Relaxed point defects in InO3Ge3N3 (P-31m)

Each is one defect in a periodic cell, named by the atoms that it adds and removes. Nearby atoms may have rearranged, and its site needn't be the most stable one. Unless it was free, the lattice is the bulk crystal's, which may come from another functional.

N in place of one In atom (Ge24In7N25O24, charge +1, atomic moments summing to 0.8 μB), loosely relaxed in r2SCAN+rVV10:
80
Lattice="0 0 9.7366 10.7099 0 0 5.3549 9.275 0" pbc="T T T"
O 7.379 0.159 1.139
O 4.198 1.69 1.141
N 10.7 3.097 1.087
O 9.825 7.444 1.14
O 1.788 0.057 1.165
O 7.174 3.066 1.165
O 4.548 4.6 1.168
O 12.44 6.171 1.167
O 7.132 6.287 1.167
O 15.085 7.684 1.166
O 10.052 1.957 1.325
O 12.009 3.105 1.328
O 10.038 4.227 1.33
Ge 1.766 0.014 2.937
Ge 7.146 0.041 2.9
Ge 4.422 1.543 2.9
Ge 7.15 3.106 2.938
Ge 4.46 4.645 2.943
Ge 7.135 6.189 2.942
Ge 12.491 6.173 2.939
Ge 9.839 7.707 2.901
Ge 15.17 7.733 2.941
N 6.214 1.556 3.438
N 11.618 7.758 3.44
N 8.932 9.252 3.437
N 6.26 4.646 3.501
N 14.272 6.175 3.5
N 6.235 7.746 3.5
N 3.607 3.101 3.555
N 8.9 6.221 3.554
N 14.26 9.244 3.553
N 0.923 1.512 3.697
N 8.871 3.089 3.698
N 11.619 4.691 3.698
Ge 9.8 1.51 3.905
Ge 1.825 3.106 3.912
Ge 9.786 4.676 3.911
N 9.795 1.534 5.961
N 1.803 3.091 5.963
N 9.806 4.665 5.964
N 7.1 3.092 6.105
N 4.437 4.655 6.133
N 7.134 6.164 6.133
N 12.503 6.219 6.106
N 4.477 7.746 6.133
N 7.155 9.253 6.104
N 4.478 1.542 6.177
N 9.807 7.756 6.18
N 12.471 9.266 6.177
Ge 0.898 1.499 6.684
Ge 3.609 3.099 6.718
Ge 8.87 3.112 6.685
Ge 6.229 4.633 6.704
Ge 11.637 4.677 6.688
Ge 8.895 6.223 6.719
Ge 14.275 6.205 6.703
Ge 6.257 7.726 6.702
Ge 14.256 9.243 6.716
Ge 3.563 0.02 6.755
Ge 6.255 1.544 6.755
Ge 11.585 7.725 6.754
O 11.43 1.595 8.382
O 9.042 3.217 8.383
O 11.645 4.476 8.386
O 3.425 0.132 8.524
O 8.904 0.064 8.479
O 6.418 1.608 8.524
O 3.52 3.058 8.48
O 6.115 4.606 8.478
O 8.978 6.169 8.481
O 14.309 6.318 8.477
O 11.56 7.549 8.522
O 6.341 7.643 8.476
In 2.326 1.738 9.684
In 8.356 1.756 9.683
In 5.355 3 9.695
In 10.716 5.797 9.687
In 5.352 6.191 9.702
In 8.111 7.789 9.696
In 13.295 7.777 9.695

N in place of one In atom (Ge24In7N25O24, charge -1, atomic moments summing to 0.8 μB), loosely relaxed in r2SCAN+rVV10:
80
Lattice="0 0 9.7366 10.7099 0 0 5.3549 9.275 0" pbc="T T T"
In 2.29 1.777 0.006
O 7.166 0.115 1.138
O 1.845 0.049 1.19
O 9.831 1.121 1.174
O 4.178 1.694 1.164
O 7.167 3.048 1.162
O 4.554 4.568 1.184
O 12.464 6.201 1.189
O 7.15 6.271 1.168
O 9.823 7.431 1.154
O 15.081 7.583 1.2
O 10.244 4.431 1.423
O 12.239 3.296 1.53
N 10.839 3.297 1.664
Ge 9.879 1.622 2.843
Ge 7.174 0.03 2.917
Ge 4.441 1.54 2.922
Ge 7.14 3.106 2.943
Ge 7.137 6.191 2.946
Ge 9.853 7.695 2.912
Ge 4.462 4.649 2.959
Ge 12.488 6.184 2.966
Ge 15.142 7.767 2.974
Ge 7.144 9.27 2.972
N 6.219 1.553 3.453
N 6.259 4.652 3.505
N 14.272 6.173 3.527
N 6.233 7.733 3.495
N 11.616 7.754 3.483
N 8.956 9.242 3.458
N 8.933 0.038 3.564
N 0.893 1.488 3.621
Ge 1.801 3.094 3.583
N 3.635 3.098 3.599
N 8.884 3.065 3.583
N 8.891 6.229 3.594
N 11.631 4.721 3.812
Ge 9.767 4.652 3.912
N 1.797 3.067 5.958
N 9.775 4.659 5.953
N 9.786 1.565 6.109
N 7.105 3.108 6.103
N 12.511 6.243 6.115
N 4.474 7.741 6.145
N 7.134 9.27 6.137
N 12.451 9.273 6.139
N 4.458 1.549 6.187
N 4.425 4.656 6.172
N 7.119 6.169 6.169
N 9.799 7.765 6.2
Ge 8.905 0.012 6.644
Ge 11.644 4.659 6.585
Ge 11.563 1.536 6.701
Ge 6.249 1.553 6.716
Ge 3.559 3.098 6.721
Ge 8.883 3.082 6.722
Ge 6.221 4.627 6.723
Ge 8.892 6.22 6.718
Ge 14.27 6.215 6.735
Ge 6.244 7.744 6.726
Ge 3.544 0.03 6.775
Ge 11.588 7.742 6.755
O 11.612 4.502 8.303
O 8.829 0.02 8.423
O 11.463 1.613 8.428
O 8.934 3.321 8.431
O 3.431 0.14 8.543
O 6.4 1.6 8.491
O 3.519 3.049 8.498
O 6.111 4.592 8.499
O 8.997 6.196 8.483
O 14.297 6.303 8.51
O 6.334 7.633 8.502
O 11.583 7.581 8.524
In 8.359 1.734 9.639
In 10.782 5.84 9.632
In 5.355 2.964 9.697
In 5.352 6.161 9.72
In 8.119 7.797 9.704
In 13.324 7.823 9.728

N in place of one In atom (Ge24In7N25O24, charge -3, atomic moments summing to 0.8 μB), loosely relaxed in r2SCAN+rVV10:
80
Lattice="0 0 9.7366 10.7099 0 0 5.3549 9.275 0" pbc="T T T"
In 2.51 1.787 0.009
In 10.803 5.909 0.028
In 13.345 8.104 0.029
In 5.69 2.81 0.077
O 1.888 0.061 1.163
O 9.735 0.8 1.205
O 4.357 1.607 1.209
O 12.511 3.298 1.221
O 4.657 4.474 1.216
O 7.076 6.278 1.189
O 12.467 6.306 1.222
O 9.771 7.458 1.205
O 15.032 7.506 1.209
O 6.912 0.066 1.255
O 7.337 3.03 1.373
N 9.986 3.264 1.383
O 9.797 4.563 1.658
Ge 9.808 1.701 2.73
Ge 1.746 0.061 2.941
Ge 7.115 0.05 2.989
Ge 4.436 1.585 2.99
Ge 12.486 3.152 2.962
Ge 4.448 4.658 2.977
Ge 7.098 6.234 2.969
Ge 12.48 6.233 3
Ge 9.813 7.754 2.964
Ge 15.106 7.82 2.964
Ge 7.115 3.132 3.117
N 3.548 0.019 3.497
N 11.573 1.602 3.471
N 14.269 6.207 3.539
N 6.199 7.799 3.484
N 8.889 0.079 3.591
N 6.188 1.569 3.601
N 3.559 3.13 3.589
N 6.223 4.718 3.589
N 8.835 6.308 3.645
N 11.562 7.755 3.595
Ge 9.804 4.73 3.714
N 11.667 4.688 3.661
N 8.864 3.09 3.892
N 9.843 4.72 5.859
N 9.852 1.475 6.042
N 6.978 3.072 5.976
N 4.469 7.687 6.147
N 12.465 9.223 6.143
N 4.433 1.508 6.166
N 1.801 3.058 6.18
Ge 8.858 3.055 6.191
N 4.436 4.64 6.242
N 7.138 6.127 6.231
N 12.487 6.171 6.186
N 7.12 9.232 6.174
N 9.8 7.728 6.254
Ge 14.275 9.256 6.616
Ge 6.235 1.513 6.718
Ge 11.582 1.518 6.696
Ge 11.601 4.607 6.704
Ge 6.233 7.693 6.748
Ge 3.581 3.068 6.772
Ge 6.238 4.577 6.782
Ge 8.921 6.152 6.767
Ge 14.255 6.18 6.777
Ge 11.593 7.707 6.791
Ge 8.9 9.272 6.773
O 8.829 3.334 7.951
O 8.97 0.122 8.391
O 6.414 1.468 8.448
O 11.439 4.483 8.431
O 3.402 0.094 8.543
O 11.506 1.567 8.474
O 3.727 3.013 8.539
O 9.022 6.19 8.54
O 14.241 6.379 8.542
O 6.283 7.583 8.526
O 6.178 4.538 8.556
O 11.627 7.599 8.562
In 9.567 2.045 9.323
In 5.265 6.072 9.726
In 8.064 7.757 9.721

N in place of one In atom (Ge24In7N25O24, charge -5, atomic moments summing to 0.7 μB), relaxed in r2SCAN+rVV10:
80
Lattice="0 0 9.7366 10.7099 0 0 5.3549 9.275 0" pbc="T T T"
In 1.828 2.086 0.039
N 10.706 3.165 0.003
In 10.699 5.283 0.006
In 13.192 7.86 0
O 7.222 0.114 1.214
O 1.826 0.164 1.165
O 4.281 1.591 1.218
O 7.256 2.98 1.165
O 4.645 4.542 1.172
O 12.357 6.151 1.178
O 7.134 6.379 1.164
O 9.864 7.539 1.201
O 15.017 7.616 1.172
O 9.861 1.277 1.651
O 2.009 3.332 1.742
O 9.581 4.705 1.763
Ge 1.776 0.034 2.939
Ge 7.192 3.077 2.941
Ge 4.49 4.582 2.944
Ge 7.174 6.219 2.937
Ge 9.811 7.722 2.949
Ge 15.13 7.722 2.945
Ge 4.476 1.551 2.962
Ge 12.475 6.138 2.951
Ge 12.501 9.254 2.958
Ge 9.799 1.462 3.37
N 3.578 0.006 3.494
N 6.266 1.531 3.5
Ge 1.88 3.096 3.461
N 6.306 4.657 3.453
Ge 9.764 4.708 3.492
N 3.578 6.119 3.46
N 11.593 7.712 3.507
N 6.208 7.751 3.455
N 14.207 9.125 3.736
N 0.942 1.476 3.818
N 3.763 3.084 3.77
N 8.83 6.351 3.76
N 8.853 3.048 3.867
N 11.646 4.71 3.892
N 9.778 4.713 5.828
N 9.775 1.473 5.905
N 1.858 3.051 5.873
N 6.946 3.084 5.959
N 12.592 6.344 5.974
N 7.215 9.128 5.996
N 7.135 0.005 6.23
N 4.448 1.53 6.227
N 9.829 7.713 6.223
Ge 8.831 3.093 6.253
N 4.409 4.657 6.274
Ge 11.656 4.705 6.255
N 7.134 6.119 6.266
N 4.505 7.751 6.271
Ge 0.914 1.464 6.366
Ge 8.937 0.033 6.786
Ge 6.237 1.549 6.768
Ge 3.524 3.076 6.786
Ge 6.223 4.582 6.785
Ge 8.948 6.138 6.776
Ge 14.252 6.218 6.79
Ge 6.293 7.72 6.781
Ge 11.612 7.721 6.779
Ge 8.922 9.254 6.771
O 8.718 3.326 7.975
O 11.813 4.712 7.983
O 0.842 1.277 8.085
O 3.488 0.12 8.514
O 6.43 1.589 8.512
O 9.06 6.155 8.55
O 11.556 7.548 8.526
O 8.885 0.16 8.56
O 3.454 2.988 8.562
O 6.071 4.541 8.557
O 14.288 6.374 8.562
O 6.403 7.616 8.554
In 8.88 2.08 9.686
In 5.355 2.841 9.732
In 5.357 6.174 9.732
In 8.227 7.867 9.728

Ge in place of one O atom (Ge25In8N24O23, charge +2), loosely relaxed in r2SCAN+rVV10:
80
Lattice="0 0 9.7366 10.7099 0 0 5.3549 9.275 0" pbc="T T T"
In 7.964 1.6 0.023
In 5.323 3.048 0.024
In 10.677 6.225 0.024
In 13.319 7.674 0.023
In 2.703 1.552 0.056
In 8.058 7.72 0.054
O 7.245 -0.001 1.213
O 9.82 1.55 1.178
O 12.42 2.975 1.235
O 7.09 3.072 1.237
O 4.488 4.604 1.231
O 9.843 4.67 1.231
O 12.443 6.203 1.238
O 7.064 6.301 1.235
O 4.464 7.723 1.178
O 4.428 1.562 1.267
O 9.781 7.712 1.266
Ge 1.866 0 2.733
Ge 7.154 0 3.004
Ge 1.793 3.076 3.041
Ge 7.152 3.094 3.027
Ge 4.477 4.626 3.022
Ge 9.832 4.649 3.022
Ge 7.148 6.2 3.041
Ge 12.507 6.181 3.028
Ge 4.475 1.527 3.07
Ge 9.86 1.54 3.052
Ge 4.505 7.735 3.052
Ge 9.83 7.747 3.07
N 8.949 0 3.54
N 8.949 3.086 3.523
N 3.595 6.188 3.522
N 3.586 -0.001 3.631
N 0.928 1.503 3.563
N 6.274 1.537 3.571
N 3.579 3.095 3.571
N 6.268 4.642 3.563
N 11.622 4.633 3.563
N 8.934 6.18 3.571
N 11.629 7.738 3.571
N 6.283 7.773 3.563
N 4.471 1.537 6.211
N 9.82 1.544 6.166
N 1.8 3.112 6.182
N 7.15 3.087 6.177
N 4.459 4.636 6.196
N 9.814 4.637 6.195
N 7.154 6.161 6.181
N 12.505 6.186 6.178
N 4.465 7.729 6.166
N 9.826 7.736 6.211
N 7.144 9.274 6.224
N 7.168 -0.001 6.259
Ge 0.903 1.56 6.64
Ge 6.258 7.712 6.639
Ge 6.256 1.548 6.743
Ge 8.925 3.096 6.732
Ge 6.253 4.623 6.727
Ge 11.608 4.65 6.727
Ge 3.57 6.177 6.733
Ge 11.61 7.725 6.743
Ge 14.313 9.274 6.703
Ge 3.578 3.091 6.751
Ge 8.932 6.181 6.75
Ge 8.933 9.274 6.754
O 6.264 1.568 8.53
O 11.591 1.624 8.489
O 3.571 3.027 8.538
O 8.975 2.993 8.518
O 6.2 4.572 8.514
O 11.555 4.701 8.514
O 8.926 6.245 8.537
O 14.329 6.28 8.518
O 6.236 7.648 8.488
O 11.618 7.705 8.53
O 3.453 -0.001 8.563
O 14.395 9.274 8.59
In 10.707 3.216 9.733
In 5.352 6.057 9.732
Ge 5.417 9.274 9.716

Ge in place of one O atom (Ge25In8N24O23, charge +4), loosely relaxed in r2SCAN+rVV10:
80
Lattice="0 0 9.7366 10.7099 0 0 5.3549 9.275 0" pbc="T T T"
In 7.993 1.578 0.009
In 5.375 3.046 0.01
In 10.731 6.226 0.011
In 13.351 7.692 0.01
Ge 0.185 -0.001 0.14
O 4.411 1.53 1.224
O 9.892 1.48 1.158
O 12.377 2.904 1.242
O 7.128 3.06 1.221
O 4.5 4.579 1.225
O 9.853 4.695 1.226
O 12.482 6.213 1.223
O 7.025 6.373 1.243
O 9.768 7.742 1.226
O 4.539 7.794 1.158
O 12.623 9.273 1.208
Ge 4.458 1.543 3.017
Ge 9.85 1.522 3.039
Ge 1.808 3.082 3.026
Ge 7.152 3.087 3.011
Ge 4.487 4.631 3.016
Ge 9.842 4.642 3.017
Ge 7.164 6.192 3.027
Ge 12.507 6.187 3.014
Ge 9.813 7.73 3.019
Ge 4.496 7.751 3.04
Ge 12.496 9.274 2.995
N 6.249 1.533 3.546
N 8.958 3.071 3.488
N 6.28 4.644 3.549
N 3.604 6.201 3.489
N 11.604 7.74 3.549
N 8.913 9.274 3.54
N 14.3 9.274 3.544
N 0.904 1.542 3.6
N 3.58 3.092 3.564
N 11.634 4.629 3.55
N 8.936 6.18 3.566
N 6.259 7.73 3.603
Ge 1.794 -0.001 4.028
N 7.166 9.273 6.065
N 4.502 1.534 6.187
N 9.842 1.533 6.177
N 1.821 3.093 6.204
N 7.172 3.092 6.152
N 4.485 4.64 6.167
N 9.839 4.631 6.167
N 7.176 6.178 6.204
N 12.528 6.179 6.153
N 4.486 7.737 6.179
N 9.856 7.736 6.19
N 12.581 9.273 6.282
Ge 6.297 1.549 6.724
Ge 11.604 1.592 6.7
Ge 3.614 3.097 6.728
Ge 8.941 3.1 6.716
Ge 6.273 4.619 6.716
Ge 11.629 4.652 6.716
Ge 3.586 6.169 6.719
Ge 8.968 6.172 6.731
Ge 6.249 7.679 6.7
Ge 11.652 7.721 6.725
Ge 9.015 9.273 6.757
Ge 14.356 9.272 6.779
O 3.343 0 8.508
O 11.577 1.525 8.525
O 6.287 1.558 8.513
O 3.621 3.049 8.514
O 8.987 2.979 8.503
O 6.228 4.599 8.505
O 11.582 4.672 8.505
O 8.976 6.222 8.517
O 3.634 6.291 8.505
O 6.225 7.748 8.524
O 11.645 7.712 8.514
O 14.553 9.273 8.679
In 2.728 1.613 9.735
In 10.685 3.227 9.728
In 5.336 6.047 9.728
In 8.087 7.663 9.735

Ge in place of one O atom (Ge25In8N24O23, charge +6), loosely relaxed in r2SCAN+rVV10:
80
Lattice="0 0 9.7366 10.7099 0 0 5.3549 9.275 0" pbc="T T T"
In 7.907 1.601 0.004
In 5.396 3.101 0.01
In 10.681 3.209 0.041
In 5.337 6.064 0.038
In 10.75 6.171 0.013
In 13.268 7.661 0.006
O 9.989 1.324 1.066
O 4.635 7.946 1.066
O 4.457 1.549 1.222
O 7.15 3.094 1.22
O 4.506 4.595 1.246
O 12.505 6.172 1.223
O 9.817 7.725 1.224
O 12.694 9.269 1.225
O 1.667 2.834 1.253
O 9.857 4.68 1.25
O 7.026 6.449 1.253
Ge 9.897 1.492 3.039
Ge 4.484 1.55 3.019
Ge 1.841 3.075 3.037
Ge 7.178 3.085 3.013
Ge 4.521 4.635 3.041
Ge 9.875 4.637 3.045
Ge 7.197 6.199 3.037
Ge 12.533 6.186 3.016
Ge 9.84 7.722 3.022
Ge 4.542 7.78 3.039
Ge 12.511 9.273 3.016
N 8.999 3.038 3.437
N 3.645 6.233 3.436
N 6.274 1.538 3.546
N 11.63 7.733 3.549
N 8.942 9.273 3.523
N 0.935 1.535 3.614
N 3.607 3.098 3.583
N 6.319 4.65 3.552
N 11.673 4.622 3.556
N 8.962 6.174 3.586
N 6.289 7.737 3.616
N 14.323 9.273 3.573
Ge 7.193 9.274 4.035
N 7.161 9.274 6.079
N 4.475 1.531 6.192
N 9.834 1.548 6.181
N 7.163 3.11 6.175
N 4.469 4.646 6.163
N 9.823 4.627 6.167
N 12.518 6.161 6.179
N 4.478 7.724 6.181
N 9.83 7.741 6.197
N 12.513 9.273 6.216
N 1.787 3.057 6.286
N 7.143 6.215 6.287
Ge 14.293 9.273 6.587
Ge 6.269 1.562 6.709
Ge 11.581 1.552 6.721
Ge 3.603 3.097 6.712
Ge 8.926 3.11 6.748
Ge 6.25 4.632 6.738
Ge 11.604 4.639 6.741
Ge 3.573 6.16 6.748
Ge 8.958 6.175 6.717
Ge 6.226 7.72 6.72
Ge 11.624 7.709 6.712
Ge 3.652 -0.001 6.783
O 3.292 0.003 8.542
O 6.237 1.569 8.498
O 9.017 2.927 8.529
O 3.639 3.117 8.502
O 11.591 4.611 8.529
O 6.24 4.658 8.526
O 8.992 6.16 8.507
O 3.669 6.341 8.529
O 11.596 7.7 8.502
O 0.818 1.329 8.645
O 6.176 7.946 8.645
O 14.366 9.271 8.553
Ge 15.874 9.273 9.553
In 2.809 1.686 9.711
In 8.17 7.598 9.713

Ge in place of one O atom (Ge25In8N24O23, charge -2), loosely relaxed in r2SCAN+rVV10:
80
Lattice="0 0 9.7366 10.7099 0 0 5.3549 9.275 0" pbc="T T T"
In 10.838 2.923 0.024
In 5.346 3.205 0.015
In 10.702 6.067 0.014
In 5.484 6.349 0.021
In 7.995 1.577 0.054
In 13.352 7.694 0.054
Ge 6.186 9.273 0.692
O 4.523 1.647 1.214
O 9.893 4.542 1.218
O 4.538 4.732 1.217
O 9.879 7.624 1.214
O 12.552 9.272 1.24
O 7.077 3.07 1.258
O 12.527 3.174 1.304
O 7.17 6.1 1.305
O 12.434 6.201 1.258
O 9.623 1.744 1.399
O 14.982 7.53 1.398
Ge 7.058 9.274 2.902
Ge 4.454 1.544 2.995
Ge 7.111 3.101 3.041
Ge 4.438 4.637 2.995
Ge 9.793 4.635 2.996
Ge 12.466 6.171 3.042
Ge 9.809 7.729 2.995
Ge 12.49 9.273 3.027
Ge 12.472 3.108 3.081
Ge 7.117 6.165 3.082
Ge 9.786 1.586 3.181
Ge 15.141 7.686 3.181
N 8.919 9.273 3.517
N 6.241 1.532 3.576
N 3.574 3.092 3.567
N 6.205 4.614 3.615
N 11.56 4.657 3.615
N 8.929 6.18 3.567
N 11.596 7.739 3.577
N 14.259 9.273 3.629
N 8.869 3.15 3.663
N 14.224 6.121 3.662
N 11.57 1.597 3.767
N 6.215 7.675 3.77
N 1.839 0 6.026
N 1.858 3.171 6.04
N 7.215 6.1 6.038
N 9.774 1.528 6.1
N 4.503 1.574 6.114
N 9.858 7.699 6.114
N 15.128 7.745 6.099
N 7.166 3.092 6.245
N 9.851 4.609 6.23
N 4.496 4.664 6.229
N 12.52 6.18 6.245
N 7.131 -0.001 6.258
Ge 0.922 1.572 6.434
Ge 6.277 7.7 6.429
Ge 8.961 9.274 6.616
Ge 3.598 3.102 6.704
Ge 8.953 6.17 6.703
Ge 6.248 1.552 6.775
Ge 8.953 3.072 6.777
Ge 11.643 4.619 6.761
Ge 6.289 4.653 6.761
Ge 3.598 6.2 6.776
Ge 11.603 7.72 6.775
Ge 14.295 9.273 6.772
O 0.987 1.709 8.198
O 6.341 7.562 8.194
O 9.109 9.274 8.369
O 3.622 3.045 8.493
O 11.592 4.571 8.543
O 6.238 4.7 8.543
O 8.978 6.228 8.493
O 6.268 1.66 8.555
O 9.023 2.977 8.559
O 3.67 6.294 8.558
O 11.626 7.611 8.554
O 14.212 9.273 8.563
In 2.772 1.492 9.693
In 8.128 7.78 9.693

Ge in place of one O atom (Ge25In8N24O23, charge +3, atomic moments summing to 0.8 μB), loosely relaxed in r2SCAN+rVV10:
80
Lattice="0 0 9.7366 10.7099 0 0 5.3549 9.275 0" pbc="T T T"
Ge 0.099 0 0.031
In 2.723 1.586 0.014
In 7.968 1.593 0.017
In 5.339 3.056 0.015
In 10.694 6.218 0.015
In 8.078 7.688 0.014
In 13.323 7.68 0.017
O 9.856 1.492 1.152
O 12.407 2.944 1.233
O 7.099 3.066 1.236
O 4.49 4.602 1.23
O 9.844 4.672 1.23
O 12.453 6.208 1.237
O 7.052 6.331 1.234
O 4.501 7.782 1.152
O 12.607 9.274 1.211
O 4.416 1.559 1.251
O 9.77 7.714 1.251
Ge 1.813 0 2.868
Ge 7.14 -0.001 2.999
Ge 9.843 1.533 3.044
Ge 1.792 3.087 3.032
Ge 7.143 3.09 3.026
Ge 4.473 4.629 3.02
Ge 9.828 4.646 3.02
Ge 7.147 6.188 3.032
Ge 12.498 6.185 3.027
Ge 4.488 7.741 3.044
Ge 4.468 1.541 3.051
Ge 9.823 7.733 3.051
N 8.938 -0.001 3.541
N 8.946 3.078 3.502
N 3.591 6.196 3.502
N 3.569 -0.001 3.584
N 0.908 1.52 3.57
N 6.259 1.534 3.568
N 3.571 3.097 3.571
N 6.264 4.641 3.563
N 11.618 4.633 3.563
N 8.926 6.176 3.572
N 11.614 7.74 3.569
N 6.263 7.754 3.57
N 1.792 -0.001 6.224
N 4.475 1.531 6.199
N 9.822 1.542 6.179
N 1.791 3.094 6.212
N 7.151 3.092 6.171
N 4.459 4.64 6.182
N 9.815 4.634 6.182
N 7.146 6.18 6.212
N 12.506 6.182 6.171
N 4.467 7.732 6.179
N 9.829 7.742 6.199
N 7.187 -0.001 6.282
Ge 8.971 -0.001 6.731
Ge 0.897 1.549 6.662
Ge 6.26 1.55 6.737
Ge 3.584 3.091 6.73
Ge 8.923 3.099 6.732
Ge 6.25 4.626 6.725
Ge 11.606 4.647 6.725
Ge 3.568 6.174 6.732
Ge 8.938 6.182 6.731
Ge 6.252 7.724 6.662
Ge 11.615 7.723 6.737
Ge 8.94 9.274 6.757
O 11.555 1.536 8.54
O 6.268 1.569 8.525
O 3.588 3.045 8.52
O 8.978 2.986 8.517
O 6.208 4.591 8.513
O 11.563 4.682 8.513
O 8.942 6.227 8.52
O 14.332 6.286 8.518
O 6.2 7.738 8.54
O 11.624 7.704 8.525
O 3.451 0 8.564
O 14.485 9.274 8.644
In 10.698 3.215 9.732
In 5.344 6.059 9.732

Ge in place of one O atom (Ge25In8N24O23, charge +5, atomic moments summing to 0.7 μB), loosely relaxed in r2SCAN+rVV10:
80
Lattice="0 0 9.7366 10.7099 0 0 5.3549 9.275 0" pbc="T T T"
In 7.96 1.589 0.008
In 5.384 3.067 0.01
In 10.684 3.224 0.016
In 5.337 6.049 0.015
In 10.738 6.206 0.012
In 13.317 7.678 0.009
O 9.927 1.421 1.117
O 4.574 7.85 1.117
O 4.432 1.535 1.226
O 1.664 2.869 1.248
O 7.136 3.076 1.221
O 4.5 4.582 1.235
O 9.852 4.693 1.237
O 12.49 6.195 1.223
O 7.023 6.407 1.249
O 9.79 7.738 1.228
O 12.659 9.271 1.216
Ge 4.472 1.546 3.023
Ge 9.874 1.509 3.034
Ge 1.822 3.082 3.033
Ge 7.167 3.086 3.013
Ge 4.502 4.633 3.027
Ge 9.856 4.641 3.029
Ge 7.178 6.192 3.034
Ge 12.522 6.187 3.015
Ge 9.827 7.727 3.025
Ge 4.519 7.763 3.034
Ge 12.506 9.273 3.004
N 6.263 1.536 3.549
N 8.979 3.056 3.465
N 3.625 6.216 3.464
N 8.927 9.274 3.538
N 0.919 1.54 3.605
N 3.592 3.094 3.573
N 6.297 4.644 3.553
N 11.651 4.628 3.555
N 8.947 6.179 3.576
N 6.273 7.732 3.607
N 11.618 7.737 3.552
N 14.315 9.274 3.553
Ge 1.812 -0.001 4.025
N 7.164 9.274 6.075
N 4.487 1.532 6.193
N 9.838 1.539 6.18
N 1.805 3.077 6.242
N 7.168 3.098 6.159
N 4.478 4.642 6.164
N 9.832 4.629 6.167
N 7.16 6.195 6.243
N 12.523 6.172 6.161
N 4.483 7.731 6.181
N 9.842 7.738 6.195
N 12.549 9.273 6.253
Ge 6.283 1.555 6.717
Ge 11.595 1.574 6.704
Ge 3.609 3.099 6.723
Ge 8.933 3.105 6.729
Ge 6.264 4.622 6.723
Ge 11.617 4.648 6.725
Ge 3.579 6.164 6.73
Ge 8.963 6.172 6.727
Ge 6.24 7.698 6.704
Ge 11.638 7.715 6.718
Ge 14.323 9.273 6.692
Ge 9.009 9.273 6.773
O 3.315 0.001 8.529
O 6.267 1.562 8.506
O 9.006 2.954 8.512
O 3.626 3.081 8.511
O 6.234 4.623 8.512
O 11.587 4.647 8.514
O 8.979 6.194 8.514
O 3.654 6.313 8.513
O 11.625 7.709 8.507
O 0.843 1.428 8.576
O 6.2 7.845 8.576
O 14.484 9.272 8.626
In 2.767 1.649 9.728
In 8.125 7.631 9.73
Ge 5.358 9.274 9.702

Ge in place of one O atom (Ge25In8N24O23, charge -1, atomic moments summing to 0.7 μB), loosely relaxed in r2SCAN+rVV10:
80
Lattice="0 0 9.7366 10.7099 0 0 5.3549 9.275 0" pbc="T T T"
In 8.025 1.577 0.035
In 5.347 3.122 0.011
In 10.795 3.064 0.005
In 5.442 6.208 0.003
In 10.702 6.152 0.011
In 13.383 7.695 0.035
Ge 6.034 9.272 0.72
O 4.497 1.607 1.229
O 7.1 3.069 1.238
O 9.885 4.607 1.214
O 4.529 4.668 1.213
O 12.456 6.205 1.239
O 9.851 7.668 1.228
O 12.594 9.273 1.229
O 1.784 3.021 1.276
O 7.141 6.247 1.275
O 9.706 1.732 1.356
O 4.358 7.545 1.355
Ge 7.046 9.274 2.921
Ge 4.449 1.535 3.015
Ge 7.118 3.097 3.025
Ge 4.444 4.631 2.997
Ge 9.799 4.642 2.998
Ge 12.472 6.176 3.026
Ge 9.804 7.738 3.015
Ge 12.497 9.273 3.013
Ge 12.475 3.084 3.067
Ge 7.12 6.188 3.068
Ge 9.806 1.584 3.162
Ge 4.452 7.689 3.163
N 6.246 1.532 3.563
N 3.568 3.093 3.559
N 8.881 3.141 3.627
N 6.224 4.627 3.575
N 11.579 4.645 3.576
N 14.236 6.132 3.625
N 8.923 6.18 3.559
N 11.6 7.74 3.563
N 8.903 9.274 3.553
N 14.274 9.274 3.605
N 11.577 1.592 3.762
N 6.223 7.68 3.764
N 9.795 1.531 6.138
N 4.504 1.575 6.1
N 1.837 3.144 6.103
N 7.193 6.127 6.1
N 9.859 7.696 6.1
N 15.149 7.741 6.137
N 7.167 9.274 6.119
N 7.165 3.09 6.212
N 9.842 4.619 6.217
N 4.487 4.653 6.217
N 12.519 6.181 6.213
N 12.497 9.274 6.232
Ge 0.914 1.569 6.555
Ge 6.269 7.702 6.55
Ge 8.97 9.273 6.599
Ge 3.596 3.094 6.715
Ge 6.28 4.637 6.746
Ge 11.635 4.633 6.748
Ge 8.952 6.177 6.715
Ge 6.254 1.548 6.754
Ge 8.945 3.081 6.76
Ge 3.59 6.19 6.76
Ge 11.61 7.723 6.754
Ge 14.294 9.273 6.769
O 11.676 1.712 8.332
O 6.321 7.557 8.327
O 9.114 9.272 8.357
O 6.292 1.628 8.536
O 3.617 3.017 8.503
O 9.006 3.011 8.543
O 6.234 4.631 8.531
O 11.588 4.64 8.533
O 3.653 6.261 8.543
O 8.972 6.255 8.502
O 11.649 7.644 8.535
O 14.25 9.273 8.563
In 2.767 1.448 9.691
In 8.122 7.823 9.69
